Relaxed structures: Si0.15625Ge0.84375/Si0.375Ge0.625 on Si0.25Ge0.75(001)

Each layer is strained to the substrate's lattice, and an alloy is one quasirandom cell.

A superlattice of the two layers (Ge68Si28), relaxed in r2SCAN:
96
Lattice="7.9139 0 0 0 7.9139 0 0 0 33.4795" pbc="T T T"
Si 7.906 0.009 0.702
Ge 7.9 3.945 0.693
Ge 3.968 3.976 0.68
Ge 3.962 7.893 0.692
Ge 1.949 0.008 2.08
Ge 5.962 0.023 2.107
Ge 1.978 3.948 2.095
Ge 5.933 3.934 2.131
Ge 1.996 1.974 3.529
Si 5.919 1.973 3.524
Ge 1.962 5.938 3.502
Ge 5.95 5.94 3.516
Si 3.984 1.975 4.883
Ge 7.885 1.979 4.93
Ge 3.954 5.939 4.903
Ge 0.001 5.934 4.96
Ge 3.961 0.031 6.29
Si 7.911 0.006 6.313
Ge 3.961 3.926 6.292
Si 7.91 3.95 6.315
Ge 1.954 0.009 7.695
Ge 5.961 0.004 7.699
Ge 1.95 3.948 7.701
Ge 5.965 3.953 7.707
Ge 1.964 1.974 9.133
Ge 5.949 1.974 9.132
Ge 1.968 5.94 9.126
Ge 5.946 5.939 9.127
Ge 3.956 1.979 10.533
Ge 3.961 5.936 10.539
Ge 0 1.951 10.574
Ge 7.909 5.963 10.581
Ge 3.962 0.005 11.96
Si 7.909 0.009 11.974
Ge 7.91 3.948 11.977
Ge 3.96 3.953 11.964
Ge 1.954 0.006 13.355
Ge 5.96 0.036 13.378
Ge 5.932 3.924 13.405
Ge 1.981 3.953 13.389
Ge 2.001 1.967 14.809
Si 5.916 1.973 14.809
Ge 1.972 5.948 14.79
Ge 5.942 5.943 14.774
Si 3.983 1.968 16.177
Ge 7.889 1.974 16.199
Ge 3.968 5.949 16.198
Ge 7.903 5.942 16.215
Si 3.964 3.932 17.513
Si 3.987 0.028 17.551
Si 7.887 0.001 17.586
Si 7.909 3.958 17.558
Si 5.928 0.023 18.915
Ge 5.925 3.933 18.908
Ge 1.992 3.98 18.896
Ge 1.99 7.893 18.913
Ge 1.981 1.986 20.305
Si 5.934 1.954 20.276
Si 2.01 5.929 20.311
Ge 5.906 5.961 20.302
Ge 3.992 1.98 21.677
Ge 7.879 1.98 21.683
Ge 0.028 5.933 21.684
Si 3.933 5.933 21.681
Ge 0.006 0.002 23.106
Ge 3.983 3.981 23.087
Ge 7.888 3.955 23.124
Ge 3.95 7.889 23.068
Ge 1.992 0.028 24.523
Ge 1.992 3.93 24.521
Si 5.923 3.965 24.496
Ge 5.922 7.904 24.496
Si 2.01 1.977 25.918
Ge 5.904 2.006 25.888
Ge 2.005 5.938 25.926
Ge 5.906 5.906 25.896
Ge 0.024 1.98 27.286
Si 3.935 1.982 27.285
Si 3.968 5.933 27.307
Ge 7.9 5.934 27.31
Si 3.983 0.003 28.619
Si 3.952 3.954 28.615
Si 7.889 0.001 28.668
Si 0.004 3.957 28.659
Si 5.924 0.025 29.991
Ge 5.926 3.929 29.999
Ge 1.988 3.991 30.013
Ge 1.991 7.88 29.995
Si 5.931 1.947 31.364
Ge 1.981 1.971 31.388
Si 2.006 5.942 31.424
Ge 5.907 5.966 31.383
Ge 7.88 1.946 32.768
Ge 3.989 1.971 32.763
Si 3.944 5.941 32.773
Ge 0.015 5.965 32.786
